Relaxed structures from a DFT study of Si at the Σ11 (113)[1-10] symmetric tilt grain boundary in bcc Mo

They can include metastable forms and reference structures, such as a clean host or a free molecule. Learned potentials proposed many of the starting structures, and made any amorphous part.

A periodic cell (Mo167Si), relaxed in r2SCAN with the first 24 atoms held:
168
Lattice="6.6838 7.3892 0 -6.6838 7.3892 0 0 0 27.1508" pbc="T T T"
Mo -1.114 4.393 0.204
Mo 3.342 4.393 0.204
Mo -5.57 7.175 0.159
Mo -1.114 7.175 0.159
Mo 3.342 7.175 0.159
Mo 1.114 11.782 0.204
Mo -1.114 1.754 0.411
Mo -3.342 9.143 0.411
Mo 1.114 9.143 0.411
Mo -3.342 6.43 1.465
Mo 1.114 6.43 1.465
Mo 5.57 6.43 1.465
Mo -3.342 3.718 1.669
Mo 1.114 3.717 1.669
Mo -1.114 11.107 1.669
Mo -5.57 8.432 25.178
Mo -1.114 8.432 25.178
Mo 3.342 8.432 25.178
Mo 1.114 3.627 25.896
Mo -1.114 11.016 25.896
Mo 3.342 11.016 25.896
Mo -3.342 6.364 26.037
Mo 1.114 6.364 26.037
Mo 5.57 6.364 26.037
Mo -5.57 8.521 2.291
Mo -1.114 8.52 2.292
Mo 3.342 8.521 2.29
Mo -1.115 5.722 2.757
Mo 3.341 5.721 2.758
Mo 1.113 13.111 2.757
Mo -1.115 3.081 3.093
Mo -3.343 10.469 3.094
Mo 1.112 10.47 3.093
Mo -3.342 7.797 3.667
Mo 1.113 7.799 3.663
Mo 5.57 7.798 3.663
Mo -3.343 5.054 4.152
Mo 1.113 5.054 4.154
Mo -1.115 12.443 4.154
Mo 1.115 2.414 4.582
Mo -1.115 9.804 4.582
Mo 3.343 9.803 4.581
Mo -5.57 7.098 5.084
Mo -1.114 7.098 5.085
Mo 3.342 7.099 5.082
Mo -1.115 4.414 5.561
Mo 3.341 4.412 5.561
Mo 1.113 11.803 5.561
Mo -1.114 1.747 6.008
Mo -3.343 9.135 6.01
Mo 1.113 9.136 6.008
Mo -3.342 6.441 6.503
Mo 1.115 6.441 6.495
Mo 5.57 6.441 6.495
Mo 1.116 3.749 6.983
Mo -3.342 3.753 6.979
Mo -1.116 11.138 6.983
Mo -5.569 8.455 7.461
Mo -1.115 8.455 7.461
Mo 3.342 8.454 7.459
Mo 3.342 5.756 7.945
Mo -1.117 5.756 7.95
Mo 1.117 13.146 7.95
Mo -1.114 3.088 8.403
Mo -3.341 10.472 8.419
Mo 1.116 10.478 8.403
Mo -3.342 7.798 8.866
Mo 1.11 7.803 8.861
Mo 5.575 7.803 8.86
Mo -3.342 5.084 9.377
Mo 1.113 5.083 9.371
Mo -1.114 12.472 9.37
Mo 1.116 2.456 9.825
Mo -1.114 9.845 9.825
Mo 3.342 9.854 9.809
Mo -5.562 7.086 10.271
Mo -1.122 7.086 10.27
Mo 3.342 7.093 10.266
Mo -1.115 4.431 10.899
Mo 3.343 4.424 10.902
Mo 1.116 11.821 10.897
Mo -1.107 1.779 11.195
Mo -3.342 9.148 11.232
Mo 1.109 9.169 11.195
Mo 1.122 6.364 11.612
Mo 5.564 6.363 11.61
Mo -3.342 6.375 11.685
Mo -3.341 3.783 12.311
Mo 1.11 3.79 12.326
Mo -1.108 11.178 12.326
Mo -5.548 8.417 12.473
Mo -1.136 8.414 12.473
Mo 3.342 8.434 12.466
Mo 1.109 7.638 13.736
Mo 5.576 7.634 13.736
Si -3.341 7.77 13.749
Mo -1.116 3.027 13.773
Mo -3.341 10.4 13.775
Mo 1.116 10.416 13.773
Mo 3.34 5.645 13.941
Mo -1.26 5.727 13.988
Mo 1.261 13.117 13.981
Mo -5.554 8.362 15.033
Mo -1.129 8.362 15.034
Mo 3.343 8.375 15.036
Mo 1.103 3.71 15.227
Mo -1.102 11.1 15.227
Mo 3.342 11.065 15.244
Mo -3.342 6.285 15.784
Mo 1.11 6.279 15.854
Mo 5.574 6.28 15.856
Mo -1.108 1.684 16.328
Mo -3.341 9.054 16.285
Mo 1.109 9.073 16.328
Mo -1.119 4.329 16.656
Mo 3.342 4.332 16.653
Mo 1.119 11.718 16.657
Mo -5.565 6.992 17.225
Mo -1.119 6.992 17.225
Mo 3.342 6.996 17.223
Mo 1.114 2.354 17.709
Mo -1.113 9.744 17.709
Mo 3.343 9.744 17.726
Mo -3.343 4.985 18.147
Mo 1.112 4.99 18.142
Mo -1.114 12.379 18.142
Mo -3.342 7.696 18.641
Mo 1.108 7.697 18.645
Mo 5.575 7.697 18.645
Mo -1.116 2.992 19.121
Mo -3.341 10.376 19.103
Mo 1.115 10.38 19.12
Mo -1.118 5.659 19.565
Mo 3.342 5.659 19.566
Mo 1.116 13.048 19.566
Mo -5.569 8.353 20.053
Mo -1.116 8.352 20.053
Mo 3.341 8.351 20.056
Mo 1.116 3.653 20.539
Mo -1.116 11.042 20.539
Mo 3.342 11.045 20.549
Mo -3.343 6.337 21.012
Mo 1.112 6.336 21.018
Mo 5.57 6.337 21.018
Mo -1.113 1.647 21.507
Mo -3.342 9.037 21.506
Mo 1.113 9.037 21.506
Mo -1.115 4.314 21.962
Mo 3.341 4.313 21.96
Mo 1.112 11.703 21.961
Mo -5.571 6.989 22.42
Mo -1.114 6.989 22.42
Mo 3.342 6.989 22.422
Mo 1.115 2.318 22.934
Mo -1.115 9.707 22.933
Mo 3.341 9.707 22.934
Mo -3.343 4.945 23.383
Mo 1.114 4.943 23.379
Mo -1.116 12.333 23.38
Mo -3.343 7.698 23.825
Mo 1.114 7.699 23.828
Mo 5.57 7.699 23.828
Mo -1.115 2.979 24.467
Mo -3.343 10.368 24.467
Mo 1.112 10.368 24.467
Mo -1.113 5.624 24.763
Mo 3.342 5.624 24.763
Mo 1.114 13.014 24.763

A periodic cell (Mo167Si), relaxed in r2SCAN with the first 24 atoms held:
168
Lattice="6.6838 7.3892 0 -6.6838 7.3892 0 0 0 27.1508" pbc="T T T"
Mo -1.114 4.393 0.204
Mo 3.342 4.393 0.204
Mo -5.57 7.175 0.159
Mo -1.114 7.175 0.159
Mo 3.342 7.175 0.159
Mo 1.114 11.782 0.204
Mo -1.114 1.754 0.411
Mo -3.342 9.143 0.411
Mo 1.114 9.143 0.411
Mo -3.342 6.43 1.465
Mo 1.114 6.43 1.465
Mo 5.57 6.43 1.465
Mo -3.342 3.718 1.669
Mo 1.114 3.717 1.669
Mo -1.114 11.107 1.669
Mo -5.57 8.432 25.178
Mo -1.114 8.432 25.178
Mo 3.342 8.432 25.178
Mo 1.114 3.627 25.896
Mo -1.114 11.016 25.896
Mo 3.342 11.016 25.896
Mo -3.342 6.364 26.037
Mo 1.114 6.364 26.037
Mo 5.57 6.364 26.037
Mo -5.57 8.525 2.291
Mo -1.114 8.525 2.289
Mo 3.342 8.526 2.289
Mo -1.115 5.729 2.757
Mo 3.342 5.73 2.757
Mo 1.113 13.119 2.758
Mo -1.115 3.089 3.094
Mo -3.343 10.478 3.094
Mo 1.113 10.479 3.094
Mo -3.341 7.808 3.664
Mo 1.115 7.809 3.662
Mo 5.57 7.809 3.664
Mo -3.342 5.067 4.158
Mo 1.114 5.066 4.157
Mo -1.114 12.457 4.157
Mo 1.115 2.427 4.583
Mo -1.113 9.819 4.58
Mo 3.344 9.819 4.58
Mo -5.569 7.116 5.087
Mo -1.113 7.116 5.084
Mo 3.343 7.116 5.084
Mo -1.113 4.432 5.561
Mo 3.342 4.432 5.561
Mo 1.114 11.824 5.561
Mo -1.112 1.766 6.011
Mo -3.342 9.156 6.011
Mo 1.115 9.158 6.006
Mo -3.342 6.462 6.5
Mo 1.117 6.463 6.493
Mo 5.574 6.463 6.5
Mo -3.341 3.774 6.986
Mo 1.115 3.771 6.985
Mo -1.111 11.163 6.986
Mo -5.568 8.478 7.47
Mo -1.115 8.48 7.458
Mo 3.346 8.481 7.458
Mo -1.114 5.783 7.946
Mo 3.346 5.783 7.946
Mo 1.116 13.174 7.953
Mo -1.11 3.119 8.405
Mo -3.339 10.508 8.405
Mo 1.117 10.509 8.399
Mo -3.347 7.831 8.872
Mo 1.116 7.838 8.851
Mo 5.579 7.831 8.872
Mo -3.346 5.119 9.385
Mo 1.117 5.119 9.366
Mo -1.106 12.509 9.385
Mo 1.117 2.484 9.84
Mo -1.115 9.877 9.822
Mo 3.351 9.877 9.823
Mo -5.567 7.127 10.31
Mo -1.12 7.128 10.267
Mo 3.354 7.128 10.266
Mo -1.111 4.463 10.891
Mo 3.346 4.463 10.891
Mo 1.118 11.849 10.9
Mo -1.097 1.815 11.209
Mo -3.35 9.205 11.209
Mo 1.117 9.197 11.194
Mo 1.118 6.406 11.59
Mo -3.34 6.406 11.653
Mo 5.574 6.407 11.653
Mo -3.34 3.815 12.324
Mo 1.117 3.86 12.319
Mo -1.109 11.204 12.323
Mo -1.122 8.463 12.473
Mo 3.357 8.464 12.473
Mo -5.567 8.507 12.577
Mo 1.119 7.626 13.729
Mo -1.142 3.077 13.771
Mo -3.379 7.709 13.767
Mo 5.616 7.709 13.769
Mo 1.117 10.423 13.775
Mo -3.309 10.464 13.771
Mo -1.148 5.687 13.949
Mo 3.381 5.687 13.946
Mo 1.114 13.05 13.994
Mo -1.099 8.367 15.04
Mo 3.336 8.367 15.04
Si -5.566 8.285 15.139
Mo 1.119 3.673 15.219
Mo -1.102 11.075 15.248
Mo 3.335 11.075 15.249
Mo 1.117 6.244 15.833
Mo -3.373 6.28 15.845
Mo 5.605 6.28 15.846
Mo -1.115 1.666 16.319
Mo -3.335 9.055 16.319
Mo 1.116 9.061 16.335
Mo -1.123 4.322 16.647
Mo 3.356 4.323 16.648
Mo 1.116 11.681 16.673
Mo -1.111 6.977 17.22
Mo 3.344 6.977 17.22
Mo -5.567 6.957 17.283
Mo 1.118 2.304 17.629
Mo -1.113 9.724 17.726
Mo 3.347 9.724 17.725
Mo -3.333 4.973 18.147
Mo 1.116 4.975 18.135
Mo -1.12 12.362 18.147
Mo 1.116 7.668 18.637
Mo -3.34 7.679 18.652
Mo 5.572 7.68 18.652
Mo -1.107 2.976 19.115
Mo -3.345 10.365 19.114
Mo 1.116 10.367 19.134
Mo -1.112 5.64 19.563
Mo 3.343 5.641 19.564
Mo 1.115 13.024 19.579
Mo -5.568 8.342 20.068
Mo -1.116 8.336 20.055
Mo 3.347 8.337 20.055
Mo 1.115 3.628 20.511
Mo -1.115 11.03 20.54
Mo 3.345 11.03 20.54
Mo -3.342 6.322 21.02
Mo 1.115 6.323 21.019
Mo 5.572 6.322 21.019
Mo -1.112 1.638 21.504
Mo -3.342 9.027 21.504
Mo 1.116 9.022 21.504
Mo -1.112 4.301 21.961
Mo 3.34 4.301 21.96
Mo 1.114 11.693 21.977
Mo -5.569 6.981 22.418
Mo -1.113 6.978 22.42
Mo 3.342 6.978 22.421
Mo 1.115 2.312 22.936
Mo -1.116 9.696 22.935
Mo 3.345 9.696 22.936
Mo -3.341 4.935 23.38
Mo 1.114 4.933 23.372
Mo -1.116 12.324 23.38
Mo -3.343 7.691 23.826
Mo 1.114 7.693 23.829
Mo 5.571 7.691 23.826
Mo -1.114 2.974 24.468
Mo -3.343 10.363 24.468
Mo 1.113 10.362 24.463
Mo -1.111 5.621 24.764
Mo 3.341 5.62 24.763
Mo 1.114 13.01 24.773

A periodic cell (Mo167Si), relaxed in r2SCAN with the first 24 atoms held:
168
Lattice="6.6838 7.3892 0 -6.6838 7.3892 0 0 0 27.1508" pbc="T T T"
Mo -1.114 4.393 0.204
Mo 3.342 4.393 0.204
Mo -5.57 7.175 0.159
Mo -1.114 7.175 0.159
Mo 3.342 7.175 0.159
Mo 1.114 11.782 0.204
Mo -1.114 1.754 0.411
Mo -3.342 9.143 0.411
Mo 1.114 9.143 0.411
Mo -3.342 6.43 1.465
Mo 1.114 6.43 1.465
Mo 5.57 6.43 1.465
Mo -3.342 3.718 1.669
Mo 1.114 3.717 1.669
Mo -1.114 11.107 1.669
Mo -5.57 8.432 25.178
Mo -1.114 8.432 25.178
Mo 3.342 8.432 25.178
Mo 1.114 3.627 25.896
Mo -1.114 11.016 25.896
Mo 3.342 11.016 25.896
Mo -3.342 6.364 26.037
Mo 1.114 6.364 26.037
Mo 5.57 6.364 26.037
Mo -5.57 8.513 2.296
Mo -1.114 8.513 2.294
Mo 3.342 8.514 2.293
Mo 1.113 13.105 2.748
Mo -1.113 5.714 2.757
Mo 3.339 5.713 2.758
Mo -1.115 3.07 3.092
Mo -3.343 10.459 3.092
Mo 1.113 10.459 3.095
Mo -3.342 7.783 3.667
Mo 1.114 7.785 3.664
Mo 5.57 7.784 3.667
Mo -3.342 5.039 4.154
Mo 1.113 5.037 4.16
Mo -1.115 12.429 4.153
Mo 1.115 2.4 4.579
Mo -1.116 9.786 4.579
Mo 3.345 9.786 4.578
Mo -5.57 7.082 5.089
Mo -1.113 7.079 5.085
Mo 3.342 7.079 5.083
Mo 1.114 11.785 5.545
Mo -1.112 4.392 5.561
Mo 3.34 4.392 5.561
Mo -1.112 1.726 6.013
Mo -3.342 9.115 6.013
Mo 1.115 9.111 6.012
Mo -3.342 6.415 6.496
Mo 1.116 6.418 6.494
Mo 5.573 6.416 6.496
Mo -3.338 3.727 6.982
Mo 1.116 3.714 7.008
Mo -1.115 11.117 6.981
Mo -5.568 8.431 7.45
Mo -1.116 8.427 7.459
Mo 3.347 8.428 7.458
Mo -1.111 5.726 7.949
Mo 3.344 5.727 7.947
Mo 1.116 13.111 7.939
Mo -1.107 3.059 8.406
Mo -3.344 10.449 8.407
Mo 1.116 10.453 8.389
Mo -3.341 7.767 8.861
Mo 1.116 7.759 8.867
Mo 5.574 7.767 8.861
Mo -3.332 5.052 9.371
Mo 1.116 5.057 9.374
Mo -1.121 12.442 9.371
Mo -1.115 9.809 9.8
Mo 3.348 9.808 9.799
Mo 1.117 2.387 9.897
Mo -5.567 7.035 10.235
Mo -1.112 7.056 10.277
Mo 3.344 7.057 10.275
Mo -1.122 4.402 10.888
Mo 3.356 4.405 10.889
Mo 1.117 11.758 10.866
Mo -1.113 1.738 11.201
Mo -3.336 9.127 11.2
Mo 1.117 9.137 11.185
Mo -3.367 6.338 11.64
Mo 1.117 6.313 11.642
Mo 5.601 6.34 11.639
Mo -3.34 3.746 12.289
Mo 1.118 3.759 12.32
Mo -1.111 11.136 12.289
Si -5.565 8.364 12.386
Mo -1.101 8.418 12.463
Mo 3.335 8.415 12.462
Mo -3.375 7.695 13.726
Mo 5.614 7.699 13.726
Mo 1.116 13.049 13.655
Mo -1.13 3.069 13.765
Mo 1.118 7.631 13.751
Mo 1.116 10.425 13.754
Mo -3.321 10.455 13.763
Mo -1.135 5.687 13.879
Mo 3.366 5.687 13.891
Mo -5.564 8.457 14.949
Mo -1.121 8.42 15.032
Mo 3.359 8.421 15.031
Mo -3.343 3.752 15.214
Mo 1.117 3.782 15.234
Mo -1.107 11.14 15.214
Mo -3.344 6.339 15.833
Mo 5.578 6.34 15.832
Mo 1.117 6.34 15.884
Mo -1.101 1.743 16.311
Mo -3.349 9.132 16.31
Mo 1.118 9.123 16.326
Mo -1.113 4.385 16.648
Mo 3.347 4.384 16.648
Mo 1.117 11.776 16.63
Mo -1.121 7.047 17.224
Mo 3.355 7.047 17.224
Mo -5.566 7.052 17.195
Mo 1.118 2.399 17.694
Mo -1.113 9.792 17.704
Mo 3.347 9.793 17.704
Mo -3.346 5.037 18.131
Mo 1.116 5.041 18.146
Mo -1.106 12.427 18.131
Mo -3.344 7.742 18.639
Mo 5.576 7.742 18.638
Mo 1.117 7.748 18.654
Mo -1.11 3.034 19.117
Mo -3.34 10.423 19.116
Mo 1.117 10.424 19.123
Mo -1.114 5.696 19.564
Mo 3.346 5.696 19.564
Mo 1.115 13.086 19.56
Mo -5.568 8.387 20.045
Mo -1.114 8.389 20.053
Mo 3.345 8.388 20.053
Mo 1.116 3.685 20.536
Mo -1.112 11.076 20.535
Mo 3.343 11.076 20.535
Mo -3.341 6.367 21.014
Mo 1.115 6.369 21.02
Mo 5.573 6.368 21.014
Mo -1.112 1.676 21.505
Mo -3.341 9.066 21.505
Mo 1.115 9.069 21.509
Mo -1.113 4.339 21.96
Mo 3.342 4.339 21.959
Mo 1.115 11.731 21.959
Mo -5.569 7.013 22.415
Mo -1.113 7.013 22.418
Mo 3.343 7.013 22.418
Mo 1.115 2.336 22.933
Mo -1.112 9.726 22.934
Mo 3.343 9.726 22.934
Mo -3.342 4.961 23.376
Mo 1.114 4.96 23.377
Mo -1.115 12.35 23.376
Mo -3.342 7.714 23.828
Mo 1.115 7.713 23.83
Mo 5.571 7.714 23.828
Mo -1.114 2.99 24.466
Mo -3.343 10.38 24.468
Mo 1.114 10.38 24.468
Mo -1.114 5.633 24.762
Mo 3.344 5.634 24.762
Mo 1.115 13.023 24.761

A periodic cell (Mo168Si), relaxed in r2SCAN with the first 24 atoms held:
169
Lattice="6.6838 7.3892 0 -6.6838 7.3892 0 0 0 27.1508" pbc="T T T"
Mo -1.114 4.393 0.204
Mo 3.342 4.393 0.204
Mo -5.57 7.175 0.159
Mo -1.114 7.175 0.159
Mo 3.342 7.175 0.159
Mo 1.114 11.782 0.204
Mo -1.114 1.754 0.411
Mo -3.342 9.143 0.411
Mo 1.114 9.143 0.411
Mo -3.342 6.43 1.465
Mo 1.114 6.43 1.465
Mo 5.57 6.43 1.465
Mo -3.342 3.718 1.669
Mo 1.114 3.717 1.669
Mo -1.114 11.107 1.669
Mo -5.57 8.432 25.178
Mo -1.114 8.432 25.178
Mo 3.342 8.432 25.178
Mo 1.114 3.627 25.896
Mo -1.114 11.016 25.896
Mo 3.342 11.016 25.896
Mo -3.342 6.364 26.037
Mo 1.114 6.364 26.037
Mo 5.57 6.364 26.037
Mo -5.571 8.517 2.279
Mo -1.115 8.519 2.276
Mo 3.341 8.518 2.278
Mo -1.115 5.716 2.745
Mo 3.34 5.718 2.743
Mo 1.113 13.106 2.744
Mo -1.116 3.074 3.076
Mo -3.344 10.462 3.076
Mo 1.112 10.463 3.077
Mo -3.343 7.791 3.649
Mo 1.113 7.792 3.649
Mo 5.568 7.791 3.651
Mo -3.344 5.043 4.136
Mo 1.112 5.043 4.134
Mo -1.116 12.433 4.133
Mo 1.113 2.403 4.559
Mo -1.114 9.793 4.56
Mo 3.341 9.794 4.562
Mo -5.572 7.086 5.06
Mo -1.114 7.088 5.056
Mo 3.34 7.087 5.06
Mo -1.115 4.398 5.537
Mo 3.341 4.4 5.53
Mo 1.112 11.789 5.532
Mo -1.118 1.733 5.979
Mo -3.342 9.122 5.977
Mo 1.114 9.124 5.98
Mo -3.341 6.423 6.465
Mo 1.114 6.427 6.462
Mo 5.568 6.423 6.468
Mo 1.112 3.732 6.947
Mo -1.115 11.125 6.945
Mo -3.342 3.733 6.954
Mo -5.574 8.433 7.421
Mo -1.111 8.433 7.426
Mo 3.341 8.437 7.43
Mo -1.115 5.736 7.904
Mo 3.338 5.737 7.909
Mo 1.113 13.121 7.908
Mo -1.118 3.065 8.379
Mo -3.336 10.452 8.354
Mo 1.114 10.461 8.364
Mo -3.336 7.771 8.812
Mo 1.107 7.781 8.816
Mo 5.566 7.777 8.822
Mo -3.347 5.056 9.336
Mo 1.115 5.053 9.309
Mo -1.115 12.453 9.338
Mo 1.121 2.392 9.745
Mo -1.11 9.824 9.765
Mo 3.333 9.808 9.782
Mo -5.57 7.068 10.223
Mo -1.119 7.061 10.236
Mo 3.331 7.072 10.235
Mo -1.119 4.387 10.822
Mo 3.362 4.393 10.829
Mo 1.106 11.796 10.855
Mo -3.329 9.124 11.139
Mo -1.123 1.733 11.181
Mo 1.104 9.161 11.153
Mo 1.125 6.373 11.536
Mo 5.552 6.343 11.572
Mo -3.381 6.36 11.582
Mo 1.179 3.618 12.126
Mo -3.344 3.741 12.266
Mo -1.108 11.163 12.293
Mo -5.603 8.37 12.448
Mo -1.13 8.461 12.436
Mo 3.32 8.413 12.47
Mo 5.536 7.553 13.747
Mo -3.367 7.739 13.746
Mo -1.098 2.979 13.759
Si 0.606 5.276 13.756
Mo 3.257 5.586 13.785
Mo -1.807 5.718 13.765
Mo 1.055 7.719 13.753
Mo -3.309 10.395 13.758
Mo 1.109 10.414 13.767
Mo 1.214 13.016 13.884
Mo -5.602 8.351 15.05
Mo 3.325 8.378 15.042
Mo -1.131 8.422 15.078
Mo -1.113 11.114 15.234
Mo -3.336 3.691 15.255
Mo 1.173 3.596 15.384
Mo -3.376 6.319 15.919
Mo 5.556 6.297 15.918
Mo 1.122 6.337 15.978
Mo -1.119 1.683 16.333
Mo -3.335 9.076 16.37
Mo 1.105 9.113 16.362
Mo -1.118 4.336 16.696
Mo 3.359 4.344 16.686
Mo 1.109 11.738 16.671
Mo -5.571 7.009 17.268
Mo -1.121 7.006 17.272
Mo 3.334 7.016 17.269
Mo 3.338 9.747 17.738
Mo 1.121 2.337 17.765
Mo -1.112 9.764 17.754
Mo -3.346 4.995 18.177
Mo 1.115 4.994 18.206
Mo -1.113 12.394 18.171
Mo -3.34 7.707 18.698
Mo 1.109 7.718 18.7
Mo 5.569 7.711 18.686
Mo -1.116 2.998 19.138
Mo -3.337 10.386 19.162
Mo 1.115 10.395 19.154
Mo -1.115 5.667 19.605
Mo 3.339 5.666 19.598
Mo 1.113 13.051 19.597
Mo -5.573 8.359 20.085
Mo -1.112 8.361 20.085
Mo 3.343 8.364 20.081
Mo 1.112 3.66 20.57
Mo -1.114 11.054 20.571
Mo 3.342 11.052 20.563
Mo -3.342 6.343 21.046
Mo 5.569 6.343 21.044
Mo 1.113 6.348 21.052
Mo -1.116 1.658 21.535
Mo -3.341 9.047 21.536
Mo 1.116 9.05 21.535
Mo -1.114 4.318 21.979
Mo 3.341 4.321 21.986
Mo 1.113 11.71 21.985
Mo -5.571 6.994 22.439
Mo -1.113 6.995 22.444
Mo 3.342 6.994 22.439
Mo 1.114 2.324 22.949
Mo -1.113 9.713 22.949
Mo 3.342 9.714 22.948
Mo -3.344 4.947 23.395
Mo 1.113 4.946 23.397
Mo -1.116 12.337 23.398
Mo -3.343 7.705 23.842
Mo 1.114 7.707 23.843
Mo 5.569 7.705 23.84
Mo -1.115 2.983 24.483
Mo -3.342 10.371 24.482
Mo 1.113 10.373 24.482
Mo -1.114 5.626 24.773
Mo 3.342 5.628 24.775
Mo 1.115 13.017 24.774

A periodic cell (Mo168Si), relaxed in r2SCAN with the first 24 atoms held:
169
Lattice="6.6838 7.3892 0 -6.6838 7.3892 0 0 0 27.1508" pbc="T T T"
Mo -1.114 4.393 0.204
Mo 3.342 4.393 0.204
Mo -5.57 7.175 0.159
Mo -1.114 7.175 0.159
Mo 3.342 7.175 0.159
Mo 1.114 11.782 0.204
Mo -1.114 1.754 0.411
Mo -3.342 9.143 0.411
Mo 1.114 9.143 0.411
Mo -3.342 6.43 1.465
Mo 1.114 6.43 1.465
Mo 5.57 6.43 1.465
Mo -3.342 3.718 1.669
Mo 1.114 3.717 1.669
Mo -1.114 11.107 1.669
Mo -5.57 8.432 25.178
Mo -1.114 8.432 25.178
Mo 3.342 8.432 25.178
Mo 1.114 3.627 25.896
Mo -1.114 11.016 25.896
Mo 3.342 11.016 25.896
Mo -3.342 6.364 26.037
Mo 1.114 6.364 26.037
Mo 5.57 6.364 26.037
Mo -5.571 8.536 2.272
Mo -1.114 8.537 2.27
Mo 3.342 8.536 2.273
Mo -1.115 5.739 2.744
Mo 3.341 5.74 2.745
Mo 1.112 13.13 2.746
Mo -1.115 3.101 3.079
Mo -3.344 10.491 3.08
Mo 1.113 10.491 3.08
Mo -3.342 7.828 3.641
Mo 1.114 7.827 3.641
Mo 5.569 7.826 3.646
Mo -3.343 5.084 4.138
Mo 1.113 5.085 4.138
Mo -1.115 12.474 4.137
Mo 1.115 2.45 4.56
Mo -1.113 9.841 4.556
Mo 3.342 9.839 4.56
Mo -5.571 7.139 5.058
Mo -1.114 7.144 5.054
Mo 3.342 7.138 5.059
Mo -1.115 4.458 5.538
Mo 3.341 4.458 5.538
Mo 1.113 11.848 5.538
Mo -1.114 1.795 5.976
Mo -3.344 9.189 5.977
Mo 1.115 9.189 5.977
Mo -3.342 6.498 6.465
Mo 1.115 6.499 6.466
Mo 5.571 6.493 6.467
Mo -3.34 3.803 6.956
Mo 1.112 3.804 6.957
Mo -1.114 11.198 6.953
Mo -5.572 8.521 7.423
Mo -1.114 8.529 7.401
Mo 3.346 8.522 7.423
Mo -1.113 5.826 7.89
Mo 3.344 5.82 7.911
Mo 1.113 13.209 7.911
Mo -1.113 3.157 8.381
Mo -3.341 10.545 8.372
Mo 1.115 10.544 8.372
Mo -3.345 7.893 8.809
Mo 1.119 7.893 8.81
Mo 5.57 7.886 8.818
Mo -3.347 5.15 9.307
Mo 1.12 5.151 9.308
Mo -1.113 12.55 9.336
Mo 1.119 2.525 9.808
Mo -1.112 9.945 9.792
Mo 3.339 9.915 9.808
Mo -5.577 7.184 10.213
Mo -1.113 7.237 10.152
Mo 3.352 7.184 10.214
Mo -1.112 4.472 10.782
Mo 3.339 4.505 10.893
Mo 1.122 11.893 10.893
Mo -1.112 1.84 11.197
Mo -3.37 9.278 11.178
Mo 1.145 9.279 11.18
Mo -3.422 6.457 11.5
Mo 1.196 6.454 11.502
Mo 5.571 6.465 11.54
Mo -1.113 11.38 12.34
Mo -3.336 3.856 12.354
Mo 1.111 3.855 12.355
Si -1.115 6.352 12.515
Mo -5.559 8.484 12.477
Mo 3.334 8.484 12.478
Mo -1.114 8.838 12.484
Mo -3.294 7.549 13.715
Mo 1.072 7.548 13.714
Mo 5.573 7.602 13.726
Mo -1.114 2.904 13.85
Mo -3.372 10.373 13.825
Mo 1.146 10.37 13.826
Mo 3.319 5.624 14.108
Mo 1.139 13.013 14.108
Mo -1.112 5.401 14.641
Mo -1.111 8.222 15.035
Mo -5.545 8.266 15.049
Mo 3.325 8.265 15.05
Mo -1.112 10.965 15.244
Mo 1.148 3.553 15.313
Mo 3.311 10.941 15.312
Mo 5.573 6.182 15.848
Mo -3.365 6.182 15.91
Mo 1.14 6.182 15.912
Mo -1.112 1.575 16.375
Mo -3.32 8.958 16.354
Mo 1.096 8.959 16.353
Mo 3.359 4.223 16.704
Mo 1.101 11.612 16.704
Mo -1.112 4.188 16.84
Mo -5.572 6.907 17.261
Mo -1.112 6.916 17.326
Mo 3.348 6.907 17.261
Mo -1.111 9.636 17.734
Mo 1.132 2.241 17.762
Mo 3.328 9.63 17.762
Mo -3.354 4.899 18.206
Mo 1.128 4.899 18.207
Mo -1.113 12.295 18.163
Mo -3.339 7.611 18.688
Mo 1.114 7.61 18.689
Mo 5.571 7.6 18.673
Mo -1.113 2.903 19.18
Mo -3.333 10.302 19.154
Mo 1.108 10.302 19.153
Mo -1.113 5.591 19.635
Mo 3.35 5.587 19.606
Mo 1.108 12.976 19.606
Mo -5.567 8.283 20.093
Mo -1.114 8.294 20.108
Mo 3.34 8.282 20.093
Mo 1.121 3.59 20.579
Mo -1.113 10.981 20.563
Mo 3.337 10.979 20.579
Mo 5.571 6.276 21.044
Mo -3.344 6.28 21.054
Mo 1.116 6.28 21.054
Mo -1.113 1.592 21.526
Mo -3.34 8.988 21.53
Mo 1.114 8.988 21.531
Mo -1.114 4.266 22.004
Mo 3.346 4.268 21.991
Mo 1.112 11.657 21.991
Mo -5.57 6.948 22.446
Mo 3.343 6.948 22.446
Mo -1.113 6.949 22.453
Mo 1.117 2.285 22.95
Mo -1.113 9.677 22.953
Mo 3.341 9.674 22.95
Mo -3.344 4.912 23.402
Mo 1.116 4.912 23.401
Mo -1.114 12.3 23.396
Mo -3.342 7.675 23.84
Mo 1.115 7.675 23.84
Mo 5.57 7.673 23.839
Mo -1.114 2.957 24.479
Mo -3.343 10.348 24.482
Mo 1.114 10.348 24.482
Mo -1.113 5.609 24.782
Mo 3.344 5.608 24.778
Mo 1.115 12.997 24.779
